Relaxed structures from a DFT study of octafluorocyclobutane adsorbed on bare monoclinic ZrO2(-111)

They can include metastable forms and reference structures, such as a clean host or a free molecule. Learned potentials proposed many of the starting structures, and made any amorphous part.

A slab (C4F8O72Zr36), relaxed in r2SCAN+rVV10 with the first 36 atoms held:
120
Lattice="11.9703 0 0 -4.9808 11.1149 0 0 0 30" pbc="T T F"
O 8.003 3.232 5
O 2.352 6.937 5
O -3.298 10.642 5
O 10.682 0.442 5.446
O 5.032 4.147 5.446
O -0.619 7.852 5.446
O 4.436 0.532 5.537
O -1.214 4.237 5.537
O 5.106 7.942 5.537
O 8.232 0.659 5.926
Zr 9.528 2.347 5.899
O 2.582 4.364 5.926
Zr 3.877 6.052 5.899
O -3.069 8.069 5.926
Zr -1.773 9.757 5.899
O 1.8 2.027 6.142
O 8.12 5.732 6.142
O 2.47 9.437 6.142
Zr 3.832 2.599 6.155
Zr -1.819 6.304 6.155
Zr 4.501 10.009 6.155
Zr 6.307 0.128 6.431
Zr 0.589 0.353 6.428
Zr 0.657 3.833 6.431
Zr 6.909 4.058 6.428
Zr 6.976 7.538 6.431
Zr 1.258 7.763 6.428
O 5.876 2.143 6.948
O 0.226 5.848 6.948
O 6.546 9.553 6.948
O -0.562 2.257 7.149
O 5.758 5.962 7.149
O 0.108 9.667 7.149
O 8.593 3.098 7.498
O 2.943 6.803 7.498
O -2.708 10.508 7.498
O 3.773 2.953 8.139
O -1.877 6.654 8.137
O 4.442 10.357 8.139
O 6.693 0.212 8.511
O 1.042 3.919 8.512
O 7.36 7.625 8.511
O 0.241 0.301 8.736
O 6.56 4.007 8.738
O 0.911 7.711 8.736
Zr 5.541 2.067 9.048
Zr -0.107 5.773 9.05
Zr 6.21 9.477 9.049
O 4.253 0.471 9.211
O -1.395 4.176 9.22
O 4.921 7.881 9.217
Zr -0.278 2.286 9.29
Zr 6.042 5.994 9.294
Zr 0.392 9.697 9.29
Zr 8.617 3.606 9.517
Zr 2.966 7.308 9.521
Zr -2.683 11.018 9.518
O 9.734 1.719 9.591
O 4.088 5.424 9.602
O -1.564 9.133 9.595
Zr 8.449 0.125 9.758
Zr 2.796 3.83 9.761
Zr -2.853 7.537 9.755
O 1.78 1.891 10.072
O 8.1 5.595 10.07
O 2.449 9.295 10.075
O 7.296 1.979 10.296
O 1.649 5.684 10.301
O -4.005 9.387 10.298
O 4.565 2.944 10.666
O -1.085 6.665 10.657
O 5.241 10.363 10.668
O -0.271 2.746 11.318
O 6.063 6.491 11.318
O 0.408 10.187 11.316
O 8.901 3.638 11.658
O 3.246 7.338 11.675
O -2.404 11.047 11.657
O 8.11 0.048 11.854
O 2.454 3.748 11.864
O -3.186 7.457 11.857
Zr 1.43 1.834 12.386
Zr 7.684 2.06 12.378
Zr 7.752 5.54 12.379
Zr 2.035 5.765 12.39
Zr 2.099 9.243 12.383
Zr -3.615 9.473 12.38
Zr 4.513 3.287 12.647
Zr -1.144 6.994 12.641
O 0.227 0.159 12.703
O 6.547 3.862 12.682
O 0.889 7.564 12.691
Zr 5.178 10.71 12.651
O 0.083 5.222 12.79
O 5.76 1.522 12.877
Zr -1.193 3.546 12.902
Zr 5.139 7.256 12.922
O 6.426 8.939 12.877
Zr -0.521 10.951 12.912
O 3.945 5.331 13.241
O 9.548 1.655 13.28
O -1.751 9.072 13.278
O 3.309 1.737 13.364
O -2.341 5.453 13.37
O 3.979 9.172 13.354
O 0.344 2.688 13.815
O 6.674 6.374 13.812
O 1.007 10.07 13.813
F 1.823 5.811 15.021
F 4.15 7.116 15.411
F 2.861 3.924 15.49
C 2.675 5.178 15.872
F 5.071 5.271 16.19
C 3.974 6.012 16.172
C 2.221 5.354 17.367
F 1.008 5.874 17.533
C 3.417 6.347 17.606
F 3.015 7.615 17.716
F 2.345 4.222 18.065
F 4.229 6.026 18.61

A slab (C4F8O72Zr36), relaxed in r2SCAN+rVV10 with the first 36 atoms held:
120
Lattice="11.9703 0 0 -4.9808 11.1149 0 0 0 30" pbc="T T F"
O 8.003 3.232 5
O 2.352 6.937 5
O -3.298 10.642 5
O 10.682 0.442 5.446
O 5.032 4.147 5.446
O -0.619 7.852 5.446
O 4.436 0.532 5.537
O -1.214 4.237 5.537
O 5.106 7.942 5.537
O 8.232 0.659 5.926
Zr 9.528 2.347 5.899
O 2.582 4.364 5.926
Zr 3.877 6.052 5.899
O -3.069 8.069 5.926
Zr -1.773 9.757 5.899
O 1.8 2.027 6.142
O 8.12 5.732 6.142
O 2.47 9.437 6.142
Zr 3.832 2.599 6.155
Zr -1.819 6.304 6.155
Zr 4.501 10.009 6.155
Zr 6.307 0.128 6.431
Zr 0.589 0.353 6.428
Zr 0.657 3.833 6.431
Zr 6.909 4.058 6.428
Zr 6.976 7.538 6.431
Zr 1.258 7.763 6.428
O 5.876 2.143 6.948
O 0.226 5.848 6.948
O 6.546 9.553 6.948
O -0.562 2.257 7.149
O 5.758 5.962 7.149
O 0.108 9.667 7.149
O 8.593 3.098 7.498
O 2.943 6.803 7.498
O -2.708 10.508 7.498
O 3.776 2.957 8.138
O -1.875 6.664 8.139
O 4.446 10.368 8.136
O 6.692 0.216 8.51
O 1.044 3.921 8.51
O 7.365 7.626 8.512
O 0.241 0.302 8.74
O 6.561 4.008 8.737
O 0.909 7.713 8.738
Zr 5.541 2.068 9.049
Zr -0.109 5.773 9.049
Zr 6.212 9.477 9.049
O 4.249 0.473 9.201
O -1.401 4.177 9.194
O 4.92 7.881 9.195
Zr -0.277 2.292 9.289
Zr 6.043 5.997 9.289
Zr 0.391 9.701 9.291
Zr 8.618 3.61 9.517
Zr 2.968 7.314 9.517
Zr -2.683 11.018 9.521
O 9.743 1.721 9.612
O 4.091 5.426 9.606
O -1.56 9.132 9.61
Zr 8.448 0.126 9.754
Zr 2.799 3.833 9.755
Zr -2.852 7.536 9.762
O 1.78 1.892 10.068
O 8.099 5.597 10.071
O 2.449 9.302 10.067
O 7.298 1.98 10.295
O 1.647 5.685 10.296
O -4.003 9.389 10.302
O 4.565 2.94 10.669
O -1.088 6.641 10.671
O 5.222 10.337 10.664
O -0.243 2.829 11.304
O 6.07 6.517 11.309
O 0.425 10.226 11.307
O 8.907 3.644 11.657
O 3.259 7.348 11.655
O -2.394 11.059 11.668
O 8.116 0.055 11.856
O 2.467 3.76 11.856
O -3.194 7.462 11.863
Zr 1.437 1.845 12.368
Zr 7.688 2.069 12.374
Zr 7.756 5.549 12.378
Zr 2.038 5.773 12.376
Zr 2.109 9.251 12.372
Zr -3.616 9.482 12.382
O 0.203 0.181 12.589
Zr 5.178 10.715 12.643
Zr 4.511 3.305 12.651
O 6.543 3.875 12.655
Zr -1.134 7.004 12.652
O 0.897 7.578 12.651
O 5.766 1.542 12.898
Zr -1.181 3.555 12.907
O 0.12 5.242 12.907
Zr 5.137 7.263 12.907
O 6.434 8.957 12.906
Zr -0.503 10.97 12.912
O -1.714 9.055 13.223
O 9.555 1.665 13.272
O 3.906 5.37 13.274
O 3.312 1.762 13.361
O -2.338 5.453 13.361
O 3.981 9.161 13.359
O 0.335 2.649 13.805
O 6.654 6.366 13.807
O 1.02 10.073 13.804
F -3.446 10.29 14.994
F -3.27 7.689 15.428
F -1.091 7.852 15.636
F -1.354 10.611 15.597
C -2.471 9.916 15.853
C -2.271 8.361 16.003
C -2.903 9.997 17.362
F -4.221 10.165 17.501
C -2.462 8.502 17.557
F -3.374 7.699 18.097
F -2.24 10.891 18.091
F -1.302 8.402 18.216

A slab (C4F8O72Zr36), relaxed in r2SCAN+rVV10 with the first 36 atoms held:
120
Lattice="11.9703 0 0 -4.9808 11.1149 0 0 0 30" pbc="T T F"
O 8.003 3.232 5
O 2.352 6.937 5
O -3.298 10.642 5
O 10.682 0.442 5.446
O 5.032 4.147 5.446
O -0.619 7.852 5.446
O 4.436 0.532 5.537
O -1.214 4.237 5.537
O 5.106 7.942 5.537
O 8.232 0.659 5.926
Zr 9.528 2.347 5.899
O 2.582 4.364 5.926
Zr 3.877 6.052 5.899
O -3.069 8.069 5.926
Zr -1.773 9.757 5.899
O 1.8 2.027 6.142
O 8.12 5.732 6.142
O 2.47 9.437 6.142
Zr 3.832 2.599 6.155
Zr -1.819 6.304 6.155
Zr 4.501 10.009 6.155
Zr 6.307 0.128 6.431
Zr 0.589 0.353 6.428
Zr 0.657 3.833 6.431
Zr 6.909 4.058 6.428
Zr 6.976 7.538 6.431
Zr 1.258 7.763 6.428
O 5.876 2.143 6.948
O 0.226 5.848 6.948
O 6.546 9.553 6.948
O -0.562 2.257 7.149
O 5.758 5.962 7.149
O 0.108 9.667 7.149
O 8.593 3.098 7.498
O 2.943 6.803 7.498
O -2.708 10.508 7.498
O 3.774 2.955 8.139
O -1.876 6.658 8.136
O 4.443 10.36 8.139
O 6.694 0.213 8.511
O 1.043 3.92 8.512
O 7.36 7.626 8.511
O 0.241 0.302 8.736
O 6.56 4.007 8.737
O 0.911 7.711 8.738
Zr 5.541 2.068 9.048
Zr -0.107 5.772 9.05
Zr 6.21 9.478 9.049
O 4.251 0.472 9.204
O -1.397 4.176 9.211
O 4.92 7.881 9.214
Zr -0.278 2.288 9.289
Zr 6.041 5.995 9.293
Zr 0.392 9.699 9.29
Zr 8.617 3.607 9.516
Zr 2.966 7.308 9.522
Zr -2.683 11.019 9.518
O 9.736 1.72 9.596
O 4.088 5.425 9.603
O -1.562 9.133 9.603
Zr 8.449 0.126 9.757
Zr 2.796 3.831 9.761
Zr -2.853 7.537 9.753
O 1.78 1.892 10.072
O 8.099 5.596 10.068
O 2.449 9.296 10.075
O 7.296 1.979 10.296
O 1.648 5.684 10.302
O -4.004 9.39 10.297
O 4.564 2.942 10.667
O -1.092 6.651 10.657
O 5.239 10.36 10.668
O -0.264 2.768 11.314
O 6.062 6.495 11.317
O 0.415 10.21 11.311
O 8.903 3.639 11.656
O 3.253 7.338 11.677
O -2.401 11.052 11.659
O 8.112 0.051 11.855
O 2.456 3.753 11.862
O -3.186 7.46 11.855
Zr 1.431 1.839 12.385
Zr 7.685 2.063 12.377
Zr 7.754 5.542 12.375
Zr 2.036 5.768 12.391
Zr 2.101 9.248 12.377
Zr -3.614 9.475 12.377
Zr 4.513 3.292 12.649
Zr -1.145 7 12.638
O 0.881 7.575 12.643
O 0.226 0.163 12.689
O 6.547 3.865 12.675
Zr 5.178 10.712 12.651
O 0.093 5.232 12.828
O 5.762 1.527 12.886
Zr -1.191 3.551 12.902
Zr 5.143 7.26 12.923
O 6.428 8.943 12.881
Zr -0.518 10.957 12.91
O 9.55 1.659 13.277
O 3.937 5.331 13.256
O -1.75 9.072 13.274
O 3.309 1.747 13.367
O -2.341 5.454 13.365
O 3.979 9.173 13.355
O 0.339 2.68 13.812
O 6.679 6.376 13.807
O 1.004 10.065 13.81
F 1.879 6.114 14.982
F 4.302 7.127 15.47
F 2.554 4.128 15.647
C 2.6 5.426 15.906
F 5.022 5.108 16.003
C 4.047 5.986 16.157
C 2.194 5.807 17.378
F 1.299 6.795 17.436
C 3.668 6.285 17.656
F 3.777 7.563 18.013
F 1.797 4.774 18.117
F 4.319 5.503 18.52

A slab (C4F8O72Zr36), relaxed in r2SCAN+rVV10 with the first 36 atoms held:
120
Lattice="11.9703 0 0 -4.9808 11.1149 0 0 0 30" pbc="T T F"
O 8.003 3.232 5
O 2.352 6.937 5
O -3.298 10.642 5
O 10.682 0.442 5.446
O 5.032 4.147 5.446
O -0.619 7.852 5.446
O 4.436 0.532 5.537
O -1.214 4.237 5.537
O 5.106 7.942 5.537
O 8.232 0.659 5.926
Zr 9.528 2.347 5.899
O 2.582 4.364 5.926
Zr 3.877 6.052 5.899
O -3.069 8.069 5.926
Zr -1.773 9.757 5.899
O 1.8 2.027 6.142
O 8.12 5.732 6.142
O 2.47 9.437 6.142
Zr 3.832 2.599 6.155
Zr -1.819 6.304 6.155
Zr 4.501 10.009 6.155
Zr 6.307 0.128 6.431
Zr 0.589 0.353 6.428
Zr 0.657 3.833 6.431
Zr 6.909 4.058 6.428
Zr 6.976 7.538 6.431
Zr 1.258 7.763 6.428
O 5.876 2.143 6.948
O 0.226 5.848 6.948
O 6.546 9.553 6.948
O -0.562 2.257 7.149
O 5.758 5.962 7.149
O 0.108 9.667 7.149
O 8.593 3.098 7.498
O 2.943 6.803 7.498
O -2.708 10.508 7.498
O 3.777 2.96 8.136
O -1.874 6.663 8.138
O 4.445 10.37 8.139
O 6.695 0.217 8.511
O 1.042 3.922 8.51
O 7.364 7.627 8.51
O 0.24 0.303 8.738
O 6.561 4.007 8.74
O 0.911 7.714 8.737
Zr 5.542 2.068 9.049
Zr -0.109 5.774 9.049
Zr 6.21 9.479 9.048
O 4.25 0.471 9.193
O -1.402 4.179 9.201
O 4.918 7.883 9.191
Zr -0.279 2.292 9.291
Zr 6.042 5.997 9.289
Zr 0.392 9.703 9.289
Zr 8.617 3.608 9.521
Zr 2.968 7.317 9.517
Zr -2.683 11.021 9.517
O 9.74 1.723 9.611
O 4.093 5.427 9.615
O -1.559 9.132 9.607
Zr 8.448 0.127 9.761
Zr 2.797 3.832 9.753
Zr -2.851 7.539 9.755
O 1.779 1.893 10.067
O 8.1 5.598 10.068
O 2.448 9.303 10.071
O 7.297 1.98 10.301
O 1.647 5.687 10.295
O -4.003 9.391 10.296
O 4.549 2.924 10.663
O -1.086 6.647 10.669
O 5.231 10.346 10.671
O -0.245 2.818 11.308
O 6.079 6.544 11.302
O 0.42 10.227 11.309
O 8.909 3.649 11.67
O 3.257 7.351 11.657
O -2.392 11.055 11.655
O 8.107 0.056 11.862
O 2.465 3.763 11.856
O -3.183 7.468 11.855
Zr 1.439 1.844 12.372
Zr 7.684 2.073 12.382
Zr 7.757 5.553 12.364
Zr 2.038 5.777 12.374
Zr 2.106 9.257 12.379
Zr -3.612 9.48 12.376
O 0.227 0.17 12.649
Zr 4.507 3.309 12.641
O 6.519 3.891 12.569
Zr -1.14 7.013 12.65
O 0.893 7.583 12.653
Zr 5.186 10.712 12.651
O 5.766 1.552 12.912
Zr -1.173 3.562 12.913
O 0.116 5.25 12.899
Zr 5.14 7.263 12.906
O 6.441 8.95 12.91
Zr -0.514 10.971 12.908
O 9.586 1.644 13.23
O 3.905 5.372 13.271
O -1.744 9.079 13.274
O 3.311 1.753 13.358
O -2.339 5.471 13.358
O 3.981 9.162 13.363
O 0.35 2.665 13.805
O 6.654 6.352 13.804
O 1.004 10.075 13.807
F 7.831 2.944 14.941
F 8.01 0.356 15.47
F 9.911 3.288 15.571
F 10.182 0.549 15.732
C 8.789 2.604 15.834
C 8.989 1.058 16.047
C 8.323 2.746 17.328
F 7.003 2.922 17.427
C 8.754 1.258 17.59
F 8.972 3.666 18.035
F 7.823 0.479 18.134
F 9.894 1.179 18.286
